Relaxed surfaces of LiGa3Co4Ni4O16 (P-4m2)

Miller indices refer to the conventional cell with roughly a = 5.7 Å, c = 8.2 Å. A slab's termination, or an adsorbate's site, needn't be the most stable one. Unless it was free, the lattice is the bulk crystal's, which may come from another functional.

A (001) slab (8 Co, 6 Ga, 2 Li, 8 Ni and 32 O atoms), relaxed in r2SCAN:
56
Lattice="8.0813 0 0 0 8.1936 0 0 0 22.0778" pbc="T T F"
Li 4.04 4.098 7.286
O 5.209 2.873 7.926
O 2.867 5.313 7.947
O 3.149 0.896 7.995
O 0.899 3.215 7.954
O 7.179 4.981 7.955
O 4.929 7.298 7.993
Co 5.064 1.009 8.109
Co 7.088 3.065 8.109
Co 0.991 5.131 8.105
Co 3.014 7.187 8.106
O 6.941 1.191 8.195
O 1.136 7.001 8.184
Ga 1.975 2.027 8.94
Ga 6.106 6.172 8.938
O 0.907 0.983 10.04
Ni 7.063 1.03 10.042
O 5.125 1.064 9.991
O 7.02 3.035 9.985
Ni 5.047 3.09 9.996
O 1.059 5.144 9.98
Ni 3.043 5.105 9.999
O 2.95 7.122 9.988
Ni 1.02 7.162 10.034
O 7.185 7.216 10.034
O 3.047 3.092 10.097
O 5.042 5.106 10.097
Ga 8.077 4.098 11.042
Ga 4.037 8.193 11.036
O 7.088 1.005 11.981
Ni 3.023 3.066 12.036
O 4.947 3.114 12.037
O 3.144 5.075 12.044
Ni 5.06 5.129 12.044
O 1.002 7.185 11.981
Ni 1.006 1.007 12.082
O 2.98 1.061 12.092
O 1.084 3.033 12.087
O 6.991 5.169 12.09
O 5.1 7.146 12.098
Ni 7.084 7.186 12.079
Ga 6.016 2.07 13.138
Ga 2.065 6.118 13.14
O 2.9 2.906 13.883
O 5.177 5.289 13.894
Co 3.047 1.031 13.969
Co 1.024 3.088 13.969
Co 7.055 5.104 13.972
Co 5.031 7.16 13.973
O 4.94 0.882 14.124
O 7.189 3.201 14.083
O 0.888 4.992 14.085
O 6.908 6.978 14.131
O 3.138 7.31 14.123
O 1.168 1.224 14.152
Li 8.08 8.192 14.792

A (001) slab with OH added as an adsorbate (8 Co, 6 Ga, 1 H, 2 Li, 8 Ni and 33 O atoms, net moment 1 μB), relaxed in r2SCAN with the first 29 atoms held:
58
Lattice="8.0813 0 0 0 8.1936 0 0 0 22.0778" pbc="T T F"
Li 4.04 4.098 6.036
O 3.149 0.896 6.745
O 5.209 2.873 6.676
O 0.899 3.215 6.704
O 7.179 4.981 6.705
O 2.867 5.313 6.697
O 4.929 7.298 6.743
Co 5.064 1.009 6.859
O 6.941 1.191 6.945
Co 7.088 3.065 6.859
Co 0.991 5.131 6.855
O 1.136 7.001 6.934
Co 3.014 7.187 6.856
Ga 1.975 2.027 7.69
Ga 6.106 6.172 7.688
O 5.125 1.064 8.741
O 7.02 3.035 8.735
Ni 5.047 3.09 8.746
O 1.059 5.144 8.73
Ni 3.043 5.105 8.749
O 2.95 7.122 8.738
O 0.907 0.983 8.79
Ni 7.063 1.03 8.792
O 3.047 3.092 8.847
O 5.042 5.106 8.847
Ni 1.02 7.162 8.784
O 7.185 7.216 8.784
Ga 8.077 4.098 9.792
Ga 4.037 8.193 9.786
O 7.081 1.009 10.724
O 0.997 7.19 10.722
Ni 0.998 1.015 10.825
O 2.986 1.058 10.841
Ni 2.998 3.074 10.789
O 4.915 3.118 10.784
O 3.138 5.087 10.789
Ni 5.055 5.137 10.788
O 6.982 5.182 10.829
O 5.1 7.146 10.845
Ni 7.084 7.194 10.83
O 1.083 3.046 10.892
Ga 5.998 2.065 11.866
Ga 2.06 6.134 11.887
O 2.885 2.894 12.637
O 5.184 5.3 12.64
Co 3.032 1.031 12.717
Co 7.063 5.118 12.706
Co 5.039 7.168 12.722
O 1.163 1.179 12.813
Co 1.025 3.079 12.84
O 7.195 3.219 12.756
O 0.883 5.024 12.847
O 4.935 0.892 12.87
O 6.908 7.002 12.894
O 3.144 7.316 12.864
Li 8.017 0.089 13.625
O 1.115 3.032 14.601
H 1.134 3.965 14.86

A (001) slab with OH added as an adsorbate (8 Co, 6 Ga, 1 H, 2 Li, 8 Ni and 33 O atoms, net moment 0.7 μB), relaxed in r2SCAN with the first 29 atoms held:
58
Lattice="8.0813 0 0 0 8.1936 0 0 0 22.0778" pbc="T T F"
Li 4.04 4.098 6.036
O 3.149 0.896 6.745
O 5.209 2.873 6.676
O 0.899 3.215 6.704
O 7.179 4.981 6.705
O 2.867 5.313 6.697
O 4.929 7.298 6.743
Co 5.064 1.009 6.859
O 6.941 1.191 6.945
Co 7.088 3.065 6.859
Co 0.991 5.131 6.855
O 1.136 7.001 6.934
Co 3.014 7.187 6.856
Ga 1.975 2.027 7.69
Ga 6.106 6.172 7.688
O 5.125 1.064 8.741
O 7.02 3.035 8.735
Ni 5.047 3.09 8.746
O 1.059 5.144 8.73
Ni 3.043 5.105 8.749
O 2.95 7.122 8.738
O 0.907 0.983 8.79
Ni 7.063 1.03 8.792
O 3.047 3.092 8.847
O 5.042 5.106 8.847
Ni 1.02 7.162 8.784
O 7.185 7.216 8.784
Ga 8.077 4.098 9.792
Ga 4.037 8.193 9.786
O 7.098 0.996 10.719
O 0.975 7.193 10.713
Ni 0.991 1.011 10.849
O 2.972 1.057 10.831
O 1.104 3.045 10.838
Ni 3.033 3.067 10.791
O 4.956 3.108 10.795
O 3.148 5.083 10.777
Ni 5.068 5.117 10.786
O 6.992 5.146 10.849
O 5.127 7.13 10.818
Ni 7.092 7.169 10.801
Ga 6.044 2.05 11.914
Ga 2.071 6.133 11.865
O 2.907 2.913 12.641
O 5.156 5.29 12.618
Co 3.033 1.047 12.714
Co 1.029 3.089 12.725
O 6.925 6.974 12.723
Co 5.042 7.16 12.7
O 4.935 0.872 12.847
O 1.186 1.238 12.832
O 7.208 3.196 12.821
Co 7.012 5.108 12.771
O 3.145 7.317 12.842
O 0.901 5.062 12.852
Li 0.135 6.578 14.159
O 6.98 5.293 14.626
H 6.985 4.402 14.986
